Relaxed point defects in CdIn4Sb4Te (P1)

Each is one defect in a periodic cell, named by the atoms that it adds and removes. Nearby atoms may have rearranged, and its site needn't be the most stable one. Unless it was free, the lattice is the bulk crystal's, which may come from another functional.

One interstitial Sb atom (Cd5In20Sb21Te5, charge +2, atomic moments summing to 0.5 μB), loosely relaxed in r2SCAN+rVV10:
51
Lattice="-6.5255 7.2869 7.3089 -9.792 -0.0128 -7.3009 -6.5381 -7.2913 7.3012" pbc="T T T"
In -9.819 1.212 -2.975
Sb -11.504 -0.801 -2.114
Sb -4.781 -0.639 -1.892
In -12.882 4.382 -1.752
In -9.782 -2.893 -1.433
Te -8.272 2.187 -0.726
Te -14.718 2.252 -0.698
Cd -13.056 0.001 0.054
Cd -6.609 0.018 0.144
Sb -14.699 -2.163 0.673
Sb -8.191 -2.175 0.734
Sb -11.506 5.098 0.726
Sb -14.6 5.349 0.812
In -13.07 -4.298 1.415
In -9.957 2.865 1.563
In -16.421 2.765 1.71
Sb -14.611 -6.607 2.138
Sb -17.988 0.532 2.186
Sb -11.462 0.631 2.228
Sb -4.844 0.699 2.187
In -16.195 -1.493 2.935
In -9.768 -1.492 2.933
In -3.204 -1.463 2.917
In -12.836 5.815 3.274
Sb -17.767 -3.775 3.49
Sb -11.443 -3.679 3.622
Sb -4.872 -3.648 3.602
Sb -8.147 3.623 3.594
Sb -14.611 3.57 3.795
In -9.818 -5.879 4.231
In -19.635 1.382 4.269
In -6.528 1.411 4.302
In -13.032 1.318 4.431
Sb -8.199 -0.681 5.111
Sb -14.733 -0.772 5.204
In -6.465 -2.766 5.744
In -13.068 -2.935 5.797
In -9.662 4.39 5.827
Te -8.282 -4.9 6.484
Te -17.992 2.153 6.519
Te -11.4 2.216 6.635
Cd -6.715 -7.077 7.143
Cd -16.358 -0.053 7.341
Cd -9.793 -0.082 7.289
Sb -11.469 -2.189 7.967
Sb -8.065 5.082 8.066
In -9.908 -4.327 8.822
In -13.144 2.947 8.82
Sb -14.687 0.698 9.428
In -13.081 -1.483 10.13
Sb -11.484 -0.749 12.348

One interstitial Sb atom (Cd5In20Sb21Te5, charge -2, atomic moments summing to 0.5 μB), loosely relaxed in r2SCAN+rVV10:
51
Lattice="-6.5255 7.2869 7.3089 -9.792 -0.0128 -7.3009 -6.5381 -7.2913 7.3012" pbc="T T T"
In -9.822 1.403 -3.188
In -6.946 -0.932 -2.913
Sb -11.39 -0.748 -2.244
In -13.102 4.363 -1.68
In -9.795 -2.984 -1.534
Sb -4.108 -0.197 -0.9
Te -8.272 2.29 -0.844
Te -14.698 2.137 -0.682
Cd -6.8 -0.065 -0.102
Cd -12.889 -0.039 -0.001
Sb -11.684 5.088 0.62
Sb -8.272 -2.251 0.736
Sb -14.601 -2.132 0.691
In -9.911 3.071 1.41
In -13.204 -4.41 1.519
In -16.288 2.984 1.633
Sb -14.607 -6.746 2.125
Sb -4.935 0.645 2.103
Sb -17.87 0.704 2.145
Sb -11.316 0.733 2.16
In -3.14 -1.46 2.799
In -16.285 -1.513 2.853
In -9.774 -1.486 2.969
Sb -10.968 5.989 3.329
Sb -17.996 -3.692 3.487
Sb -8.05 3.583 3.543
Sb -11.442 -3.682 3.619
Sb -4.799 -3.624 3.598
Sb -14.537 3.712 3.695
In -9.868 -5.976 4.101
In -13.079 1.379 4.245
In -19.597 1.353 4.252
In -6.45 1.424 4.313
Sb -14.734 -0.732 5.064
Sb -8.105 -0.703 5.1
In -9.826 4.429 5.597
In -13.032 -2.833 5.784
In -6.377 -2.801 5.796
Te -8.046 -4.995 6.439
Te -11.403 2.191 6.49
Te -18.038 2.13 6.573
Cd -16.384 -0.213 7.253
Cd -9.696 -0.035 7.291
Cd -6.539 7.215 7.312
Sb -8.131 4.989 7.894
Sb -11.399 -2.161 7.961
In -9.87 -4.436 8.629
In -13.034 2.966 8.766
Sb -14.621 0.747 9.271
In -13.056 -1.433 10.129
Sb -11.504 -0.714 12.364

Te in place of one Cd atom (Cd4In20Sb20Te6, charge +1, atomic moments summing to 0.5 μB), loosely relaxed in r2SCAN+rVV10:
50
Lattice="-6.5255 7.2869 7.3089 -9.792 -0.0128 -7.3009 -6.5381 -7.2913 7.3012" pbc="T T T"
In -9.835 1.341 -2.983
Sb -11.455 -0.756 -2.124
Sb -4.892 -0.663 -2.125
In -9.767 -2.894 -1.486
In -12.92 4.285 -1.481
Te -14.732 2.176 -0.731
Te -8.194 2.193 -0.739
Cd -13.062 -0.061 0.046
Cd -6.534 -0.054 0.044
Te -15.92 6.682 0.198
Sb -8.2 -2.166 0.71
Sb -14.809 -2.136 0.658
Sb -11.396 5.115 0.704
In -13.188 -4.25 1.437
In -9.845 2.939 1.522
In -16.328 2.741 1.611
Sb -11.42 0.719 2.146
Sb -4.864 0.776 2.116
Sb -17.984 0.585 2.207
Sb -14.453 -6.619 2.359
In -9.803 -1.446 2.893
In -16.278 -1.518 2.969
In -3.267 -1.359 2.975
In -12.892 5.691 2.991
Sb -17.914 -3.728 3.592
Sb -11.491 -3.614 3.598
Sb -8.131 3.652 3.648
Sb -4.913 -3.574 3.661
Sb -14.64 3.592 3.69
In -9.866 -5.786 4.31
In -13.034 1.365 4.325
In -6.526 1.423 4.261
In -19.617 1.485 4.305
Sb -8.243 -0.618 5.075
Sb -14.726 -0.705 5.156
In -13.065 -2.855 5.806
In -6.646 -2.781 5.767
In -9.761 4.471 5.784
Te -8.296 -4.942 6.508
Te -18 2.186 6.584
Te -11.44 2.248 6.59
Cd -16.287 -0.028 7.348
Cd -9.789 -0.022 7.302
Sb -11.503 -2.098 8.008
Sb -8.248 4.843 8.157
In -9.896 -4.249 8.746
In -13.123 2.98 8.828
Sb -14.719 0.789 9.495
In -13.145 -1.408 10.178
Sb -11.282 -0.851 12.265

Cd in place of one Te atom (Cd6In20Sb20Te4, charge -4), relaxed in r2SCAN+rVV10:
50
Lattice="-6.5255 7.2869 7.3089 -9.792 -0.0128 -7.3009 -6.5381 -7.2913 7.3012" pbc="T T T"
In -9.8 1.356 -3.007
Sb -11.476 -0.746 -2.171
Sb -4.861 -0.564 -2.234
In -9.763 -2.862 -1.456
In -13.017 4.399 -1.51
Te -14.734 2.177 -0.709
Te -8.162 2.186 -0.707
Cd -16.115 -7.21 0.042
Cd -13.092 -0.14 0.064
Cd -6.356 -0.075 0.104
Sb -14.934 -2.224 0.455
Sb -8.156 -2.16 0.748
Sb -11.471 5.129 0.724
In -13.257 -4.196 1.5
In -16.516 2.797 1.545
In -9.842 2.99 1.541
Sb -11.398 0.721 2.144
Sb -14.555 -6.6 2.238
Sb -17.991 0.518 2.173
Sb -4.82 0.87 2.256
In -16.218 -1.585 2.872
In -3.289 -1.456 2.869
In -9.739 -1.409 3.004
In -12.996 5.742 3.024
Sb -11.468 -3.594 3.584
Sb -14.737 3.573 3.645
Sb -17.939 -3.707 3.654
Sb -8.14 3.614 3.719
Sb -4.998 -3.553 3.795
In -19.686 1.452 4.201
In -13.045 1.411 4.321
In -9.63 -5.604 4.393
In -6.635 1.229 4.356
Sb -14.719 -0.718 5.105
Sb -8.072 -1.023 5.22
In -13.003 -2.835 5.831
In -9.716 4.609 5.86
In -7.075 -3.835 6.06
Te -18.058 2.214 6.561
Te -11.394 2.285 6.564
Cd -8.673 -6.03 6.879
Cd -9.781 -0.085 7.197
Cd -16.351 -0.027 7.271
Sb -11.506 -2.114 8.09
Sb -8.029 5.162 8.069
In -9.681 -4.219 8.594
In -13.073 2.935 8.878
Sb -14.766 0.755 9.424
In -13.144 -1.404 10.247
Sb -11.439 -0.73 12.414

Cd in place of one Sb atom (Cd6In20Sb19Te5, charge -3), relaxed in r2SCAN+rVV10:
50
Lattice="-6.5255 7.2869 7.3089 -9.792 -0.0128 -7.3009 -6.5381 -7.2913 7.3012" pbc="T T T"
In -9.783 1.344 -2.996
Sb -4.801 -0.753 -2.218
Sb -11.485 -0.73 -2.166
In -9.761 -2.857 -1.499
In -12.955 4.458 -1.507
Te -14.656 2.23 -0.734
Te -8.243 2.153 -0.676
Cd -6.439 -0.079 -0.07
Cd -13.06 -0.086 0.08
Cd -16.235 7.153 0.073
Sb -14.706 -2.247 0.707
Sb -8.163 -2.124 0.691
Sb -11.416 5.208 0.714
In -16.379 2.914 1.524
In -9.897 2.997 1.528
In -12.965 -4.284 1.724
Sb -17.948 0.66 2.088
Sb -4.83 0.706 2.111
Sb -14.648 -6.572 2.156
Sb -11.384 0.733 2.159
In -9.861 -1.549 2.916
In -3.234 -1.485 2.899
In -16.246 -1.441 2.908
In -13.022 5.846 2.949
Sb -17.888 -3.668 3.631
Sb -4.912 -3.655 3.628
Sb -8.085 3.632 3.628
Cd -11.256 -3.673 3.702
Sb -14.652 3.615 3.65
In -19.575 1.396 4.247
In -9.787 -5.807 4.262
In -13.113 1.311 4.281
In -6.472 1.4 4.281
Sb -8.172 -0.665 5.03
Sb -14.769 -0.746 5.203
In -13.038 -2.993 5.574
In -6.535 -2.806 5.809
In -9.782 4.327 5.784
Te -18.053 2.258 6.523
Te -8.071 -5.149 6.591
Te -11.484 2.116 6.573
Cd -9.775 -0.161 7.259
Cd -16.328 0.104 7.338
Sb -11.475 -2.272 7.897
Sb -8.186 5.066 7.984
In -9.799 -4.339 8.764
In -13.188 2.927 8.804
Sb -14.611 0.621 9.489
In -12.909 -1.507 10.16
Sb -11.422 -0.709 12.422

In in place of one Te atom (Cd5In21Sb20Te4, charge -3), relaxed in r2SCAN+rVV10:
50
Lattice="-6.5255 7.2869 7.3089 -9.792 -0.0128 -7.3009 -6.5381 -7.2913 7.3012" pbc="T T T"
Cd -9.78 -0.03 -7.252
In -9.78 1.349 -3.016
Sb -11.466 -0.743 -2.177
Sb -4.918 -0.707 -2.163
In -9.802 -2.892 -1.466
In -13.006 4.385 -1.525
Te -14.743 2.18 -0.705
Te -8.177 2.17 -0.713
Cd -6.459 -0.106 0.091
Cd -13.018 -0.045 0.053
Sb -14.752 -2.141 0.618
Sb -8.219 -2.185 0.745
Sb -11.467 5.09 0.723
In -13.23 -4.299 1.54
In -9.835 2.961 1.545
In -16.469 2.808 1.574
Sb -14.627 -6.664 2.174
Sb -17.992 0.556 2.191
Sb -11.386 0.71 2.186
Sb -4.875 0.758 2.221
In -16.301 -1.603 2.899
In -3.24 -1.453 2.863
In -9.809 -1.502 2.989
In -12.998 5.765 2.989
Sb -17.983 -3.766 3.621
Sb -11.452 -3.721 3.648
Sb -4.89 -3.599 3.661
Sb -14.711 3.587 3.662
Sb -8.144 3.681 3.689
In -19.683 1.373 4.279
In -13.095 1.362 4.315
In -6.606 1.384 4.31
In -9.708 -5.83 4.524
Sb -14.757 -0.762 5.109
Sb -8.18 -0.752 5.153
In -6.68 -3.076 5.843
In -13.016 -2.851 5.831
In -9.786 4.449 5.867
In -8.094 -5.257 6.638
Te -18.052 2.18 6.582
Te -11.484 2.182 6.598
Cd -16.337 -0.065 7.301
Cd -9.839 -0.137 7.305
Sb -8.104 5.066 8.037
Sb -11.508 -2.22 8.11
In -9.768 -4.411 8.605
In -13.163 2.915 8.88
Sb -14.816 0.737 9.48
In -13.104 -1.36 10.237
Sb -11.471 -0.762 12.474

In in place of one Cd atom (Cd9In41Sb40Te10, charge +1), relaxed in r2SCAN+rVV10:
100
Lattice="-6.5341 0.0016 14.6084 -13.0504 7.2733 -7.2962 -3.2796 -14.5775 7.2965" pbc="T T T"
Sb -11.395 3.618 -3.633
In -9.793 1.372 -3
Sb -11.45 -0.727 -2.163
Sb -14.711 6.551 -2.142
In -13.027 4.417 -1.468
Te -14.721 2.195 -0.721
Te -8.196 2.204 -0.724
Cd -13.028 -0.039 0.034
Cd -6.517 -0.04 0.033
Cd -16.304 7.241 0.052
Sb -14.712 -2.162 0.716
Sb -8.179 -2.171 0.712
In -13.124 -4.309 1.51
In -6.604 -4.331 1.529
In -16.396 2.941 1.54
In -9.865 2.954 1.542
Sb -14.645 -6.587 2.196
Sb -8.124 -6.591 2.161
Sb -11.395 0.7 2.169
Sb -4.877 0.703 2.164
In -13.016 -8.8 2.919
In -16.287 -1.46 2.931
In -9.765 -1.468 2.92
In -3.24 -1.433 2.951
Sb -4.861 -3.655 3.647
Sb -11.406 -3.672 3.654
Sb -17.934 -3.649 3.658
Sb -14.665 3.631 3.656
In -16.383 -5.899 4.318
In -9.807 -5.911 4.288
In -3.281 -5.9 4.304
In -13.071 1.385 4.302
In -6.55 1.389 4.308
Sb -11.465 -8.009 5.129
Sb -4.933 -8.011 5.136
Sb -14.716 -0.724 5.137
Sb -8.191 -0.729 5.132
Sb -17.953 6.543 5.109
In -9.783 -10.152 5.807
In -3.227 -10.129 5.804
In -13.043 -2.864 5.811
In -6.506 -2.859 5.814
In -16.278 4.387 5.848
Te -4.921 -12.398 6.58
Te -14.733 -5.098 6.561
Te -8.198 -5.089 6.564
Te -17.991 2.183 6.576
Te -11.456 2.201 6.575
Cd -13.05 -7.342 7.327
Cd -6.515 -7.33 7.33
Cd -16.296 -0.057 7.336
Cd -9.779 -0.048 7.324
In -19.529 7.202 7.349
Sb -14.719 -9.464 8.022
Sb -8.184 -9.459 8.001
Sb -17.972 -2.178 8.016
Sb -11.446 -2.175 8.008
Sb -4.913 -2.166 8.023
In -16.408 -4.347 8.835
In -9.884 -4.346 8.816
In -19.631 2.92 8.848
In -13.115 2.939 8.845
In -6.628 -11.62 8.855
Sb -17.939 -6.606 9.479
Sb -11.405 -6.601 9.455
Sb -4.875 -6.584 9.458
Sb -14.66 0.696 9.466
Sb -8.133 0.707 9.454
In -16.294 -8.759 10.235
In -9.764 -8.757 10.22
In -19.544 -1.459 10.226
In -13.03 -1.472 10.216
In -6.539 -1.475 10.205
Sb -21.199 -3.653 10.947
Sb -8.142 -3.678 10.944
Sb -11.407 -10.944 10.954
Sb -14.667 -3.666 10.951
In -19.595 -5.867 11.612
In -13.07 -5.904 11.597
In -6.548 -5.917 11.595
In -9.811 1.373 11.582
Sb -14.718 -8.01 12.438
Sb -8.206 -8.008 12.437
Sb -11.472 -0.71 12.438
In -13.044 -10.149 13.114
In -6.526 -10.138 13.123
In -16.296 -2.858 13.115
In -9.79 -2.845 13.071
Te -8.209 -12.371 13.872
Te -17.986 -5.093 13.886
Te -11.456 -5.071 13.879
Cd -16.292 -7.332 14.637
Cd -9.788 -7.327 14.631
Sb -17.963 -9.461 15.32
Sb -11.458 -9.452 15.315
Sb -8.202 -2.193 15.326
In -9.885 -11.612 16.125
Sb -8.152 -6.579 16.764
In -13.028 -8.751 17.528
Sb -14.665 -10.942 18.266

Te in place of one Sb atom (Cd10In40Sb39Te11, charge +1), relaxed in r2SCAN+rVV10:
100
Lattice="-6.5341 0.0016 14.6084 -13.0504 7.2733 -7.2962 -3.2796 -14.5775 7.2965" pbc="T T T"
Cd -13.021 7.238 -7.265
Sb -11.395 3.626 -3.644
In -9.787 1.396 -3.019
Sb -11.456 -0.69 -2.154
Sb -14.699 6.565 -2.146
In -13.025 4.421 -1.479
Te -14.726 2.2 -0.725
Te -8.198 2.188 -0.715
Cd -13.063 -0.05 0.041
Cd -6.454 0.011 0.026
Cd -16.29 7.242 0.048
Sb -14.727 -2.175 0.714
Te -8.198 -2.221 0.722
In -13.157 -4.335 1.528
In -16.396 2.939 1.546
In -9.852 2.977 1.55
In -6.529 -4.437 1.58
Sb -11.396 0.717 2.145
Sb -14.662 -6.601 2.168
Sb -8.171 -6.611 2.159
Sb -4.86 0.695 2.196
In -13.028 -8.764 2.924
In -16.296 -1.473 2.933
In -3.196 -1.452 2.928
In -9.818 -1.426 3.021
Sb -11.402 -3.682 3.647
Sb -17.934 -3.668 3.665
Sb -4.852 -3.631 3.682
Sb -14.654 3.619 3.656
In -16.335 -5.904 4.302
In -9.81 -5.916 4.324
In -3.278 -5.911 4.299
In -13.068 1.379 4.304
In -6.529 1.419 4.32
Sb -11.462 -8.027 5.141
Sb -4.937 -8.004 5.136
Sb -14.716 -0.727 5.133
Sb -8.152 -0.712 5.155
Sb -17.966 6.558 5.15
In -9.768 -10.157 5.819
In -3.258 -10.144 5.806
In -13.036 -2.854 5.818
In -6.504 -2.869 5.848
In -16.292 4.414 5.819
Te -4.94 -12.374 6.575
Te -14.718 -5.085 6.577
Te -8.195 -5.092 6.584
Te -17.983 2.193 6.579
Te -11.455 2.197 6.576
Cd -13.043 -7.335 7.337
Cd -6.511 -7.337 7.339
Cd -16.297 -0.047 7.331
Cd -9.771 -0.038 7.343
Sb -14.716 -9.459 8.016
Sb -8.184 -9.462 8.019
Sb -17.965 -2.169 8.025
Sb -11.432 -2.176 8.012
Sb -4.906 -2.159 8.031
In -6.613 -11.622 8.835
In -16.404 -4.34 8.834
In -9.866 -4.335 8.842
In -19.653 2.939 8.84
In -13.125 2.951 8.839
Sb -17.922 -6.597 9.471
Sb -11.39 -6.596 9.461
Sb -4.876 -6.587 9.467
Sb -14.657 0.697 9.459
Sb -8.134 0.701 9.478
In -16.297 -8.764 10.227
In -9.751 -8.751 10.232
In -19.551 -1.476 10.234
In -13.018 -1.453 10.211
In -6.494 -1.455 10.238
Sb -14.627 -3.673 10.944
Sb -11.402 -10.932 10.964
Sb -21.194 -3.664 10.968
Sb -8.129 -3.655 10.958
In -19.609 -5.91 11.593
In -13.067 -5.94 11.598
In -6.543 -5.9 11.605
In -9.811 1.391 11.615
Sb -14.724 -8.029 12.437
Sb -8.193 -8.002 12.447
Sb -11.456 -0.739 12.435
In -16.363 -2.886 13.013
In -13.041 -10.156 13.126
In -6.513 -10.138 13.127
In -9.752 -2.855 13.124
Te -8.206 -12.364 13.893
Te -17.991 -5.092 13.888
Te -11.464 -5.079 13.876
Cd -16.321 -7.358 14.617
Cd -9.775 -7.333 14.645
Sb -17.989 -9.473 15.32
Sb -11.455 -9.452 15.321
Sb -8.167 -2.165 15.323
In -9.886 -11.612 16.151
Sb -8.132 -6.584 16.775
In -13.029 -8.756 17.533
Sb -14.678 -10.944 18.258

Sb in place of one Te atom (Cd10In40Sb41Te9, charge -1), relaxed in r2SCAN+rVV10:
100
Lattice="-6.5341 0.0016 14.6084 -13.0504 7.2733 -7.2962 -3.2796 -14.5775 7.2965" pbc="T T T"
Sb -11.404 3.625 -3.648
In -9.807 1.389 -2.997
Sb -11.454 -0.727 -2.162
Sb -14.709 6.559 -2.161
In -13.031 4.419 -1.477
Te -14.731 2.193 -0.724
Te -8.191 2.203 -0.721
Cd -13.039 -0.048 0.04
Cd -6.508 -0.049 0.04
Cd -16.296 7.233 0.039
Sb -14.71 -2.185 0.712
Sb -8.182 -2.176 0.729
In -13.134 -4.342 1.541
In -16.425 2.95 1.534
In -9.865 2.955 1.545
In -6.61 -4.349 1.558
Sb -14.665 -6.606 2.157
Sb -8.175 -6.583 2.174
Sb -11.391 0.695 2.17
Sb -4.864 0.689 2.177
In -13.024 -8.764 2.933
In -16.28 -1.471 2.936
In -3.229 -1.477 2.926
In -9.766 -1.474 2.951
Sb -14.667 3.619 3.648
Sb -17.925 -3.672 3.659
Sb -11.396 -3.684 3.654
Sb -4.888 -3.635 3.677
In -16.331 -5.916 4.302
In -3.311 -5.892 4.295
In -13.072 1.381 4.303
In -6.553 1.387 4.303
In -9.746 -5.867 4.398
Sb -11.45 -7.993 5.118
Sb -14.708 -0.734 5.147
Sb -8.17 -0.728 5.142
Sb -17.982 6.548 5.129
Sb -4.936 -8.012 5.151
In -9.78 -10.127 5.827
In -3.25 -10.144 5.802
In -13.009 -2.86 5.823
In -6.591 -2.948 5.844
In -16.298 4.416 5.816
Te -4.94 -12.377 6.571
Te -14.716 -5.092 6.579
Sb -8.171 -5.127 6.589
Te -17.994 2.19 6.577
Te -11.459 2.199 6.583
Cd -13.017 -7.341 7.338
Cd -6.552 -7.265 7.318
Cd -9.78 -0.069 7.328
Cd -16.299 -0.048 7.339
Cd -19.558 7.224 7.334
Sb -14.713 -9.46 8.012
Sb -8.16 -9.453 8.016
Sb -17.974 -2.178 8.021
Sb -11.442 -2.189 8.043
Sb -4.927 -2.16 7.981
In -9.811 -4.366 8.732
In -6.622 -11.629 8.838
In -16.397 -4.343 8.84
In -19.67 2.937 8.841
In -13.13 2.956 8.848
Sb -17.924 -6.602 9.461
Sb -11.398 -6.561 9.472
Sb -4.872 -6.605 9.458
Sb -14.665 0.7 9.479
Sb -8.136 0.684 9.465
In -16.293 -8.767 10.228
In -9.771 -8.737 10.204
In -19.561 -1.472 10.233
In -13.029 -1.467 10.232
In -6.498 -1.492 10.209
Sb -8.168 -3.662 10.937
Sb -11.403 -10.933 10.955
Sb -21.194 -3.678 10.956
Sb -14.668 -3.663 10.97
In -19.607 -5.924 11.594
In -13.075 -5.915 11.604
In -6.555 -5.887 11.579
In -9.812 1.388 11.599
Sb -14.733 -8.016 12.442
Sb -8.201 -8.002 12.428
Sb -11.457 -0.725 12.447
In -13.045 -10.148 13.118
In -6.521 -10.138 13.113
In -16.305 -2.864 13.132
In -9.767 -2.868 13.112
Te -8.212 -12.368 13.877
Te -18.005 -5.096 13.876
Te -11.477 -5.082 13.886
Cd -16.314 -7.34 14.641
Cd -9.787 -7.331 14.633
Sb -17.992 -9.467 15.317
Sb -11.467 -9.452 15.328
Sb -8.184 -2.168 15.318
In -9.899 -11.623 16.139
Sb -8.154 -6.587 16.776
In -13.048 -8.719 17.54
Sb -14.677 -10.934 18.267

Cd in place of one In atom (Cd11In39Sb40Te10, charge -1), relaxed in r2SCAN+rVV10:
100
Lattice="-6.5341 0.0016 14.6084 -13.0504 7.2733 -7.2962 -3.2796 -14.5775 7.2965" pbc="T T T"
Cd -13.017 7.241 -7.256
Sb -11.398 3.623 -3.64
In -9.802 1.381 -2.997
Sb -11.447 -0.731 -2.161
Sb -14.725 6.557 -2.158
In -13.046 4.421 -1.479
Te -14.727 2.19 -0.726
Te -8.187 2.194 -0.716
Cd -6.495 -0.057 0.045
Cd -13.043 -0.046 0.031
Cd -16.311 7.201 0.065
Sb -14.705 -2.181 0.722
Sb -8.177 -2.177 0.735
In -16.396 2.985 1.546
In -9.871 2.954 1.545
In -13.128 -4.336 1.555
In -6.567 -4.323 1.557
Sb -14.661 -6.592 2.176
Sb -8.131 -6.573 2.178
Sb -11.403 0.695 2.16
Sb -4.863 0.688 2.185
In -13.034 -8.759 2.934
In -16.294 -1.471 2.931
In -3.242 -1.503 2.924
In -9.742 -1.435 2.96
Sb -17.926 -3.674 3.659
Sb -11.383 -3.655 3.659
Sb -4.887 -3.649 3.689
Sb -14.647 3.62 3.672
In -16.347 -5.925 4.307
In -9.799 -5.904 4.335
In -3.287 -5.872 4.263
In -13.061 1.381 4.311
In -6.574 1.363 4.309
Sb -11.459 -8.019 5.136
Sb -4.916 -7.994 5.138
Sb -14.71 -0.733 5.14
Sb -8.165 -0.751 5.157
Sb -17.972 6.566 5.158
In -9.77 -10.152 5.818
In -3.251 -10.138 5.816
In -13.022 -2.868 5.822
Cd -6.537 -2.899 5.819
In -16.285 4.432 5.831
Te -4.938 -12.371 6.576
Te -14.725 -5.093 6.577
Te -8.218 -5.114 6.596
Te -17.977 2.195 6.578
Te -11.46 2.21 6.596
Cd -13.043 -7.341 7.336
Cd -6.521 -7.317 7.335
Cd -16.296 -0.056 7.34
Cd -9.759 -0.039 7.309
Sb -14.725 -9.462 8.015
Sb -8.173 -9.467 8.019
Sb -17.97 -2.186 8.018
Sb -11.431 -2.172 8.023
Sb -4.937 -2.188 7.979
In -6.621 -11.641 8.842
In -9.866 -4.356 8.828
In -16.394 -4.344 8.845
In -19.66 2.947 8.839
In -13.131 2.956 8.855
Sb -17.928 -6.592 9.468
Sb -11.413 -6.592 9.476
Sb -4.857 -6.575 9.461
Sb -14.656 0.693 9.476
Sb -8.121 0.674 9.469
In -16.296 -8.755 10.239
In -9.765 -8.751 10.221
In -19.547 -1.48 10.234
In -13.012 -1.471 10.229
In -6.44 -1.476 10.211
Sb -8.131 -3.648 10.95
Sb -11.402 -10.941 10.955
Sb -21.197 -3.67 10.965
Sb -14.664 -3.655 10.967
In -19.598 -5.91 11.611
In -13.079 -5.903 11.609
In -6.546 -5.897 11.591
In -9.789 1.376 11.599
Sb -8.192 -8.011 12.436
Sb -11.448 -0.724 12.446
Sb -14.73 -8.005 12.454
In -6.519 -10.158 13.117
In -13.043 -10.144 13.12
In -16.291 -2.857 13.14
In -9.758 -2.862 13.116
Te -8.206 -12.381 13.874
Te -17.993 -5.084 13.892
Te -11.463 -5.086 13.872
Cd -9.778 -7.332 14.635
Cd -16.303 -7.326 14.662
Sb -17.981 -9.456 15.336
Sb -11.451 -9.461 15.328
Sb -8.172 -2.154 15.319
In -9.883 -11.639 16.138
Sb -8.124 -6.595 16.765
In -13.032 -8.739 17.541
Sb -14.662 -10.951 18.265
